Relaxed crystal structures

WRe (Fd-3m), relaxed in r2SCAN:
{"group": "Fd-3m", "origin": 2, "cell": {"a": 6.261}, "sites": [["W", "8a", 0.125, 0.125, 0.125], ["Re", "8b", 0.375, 0.375, 0.375]]}
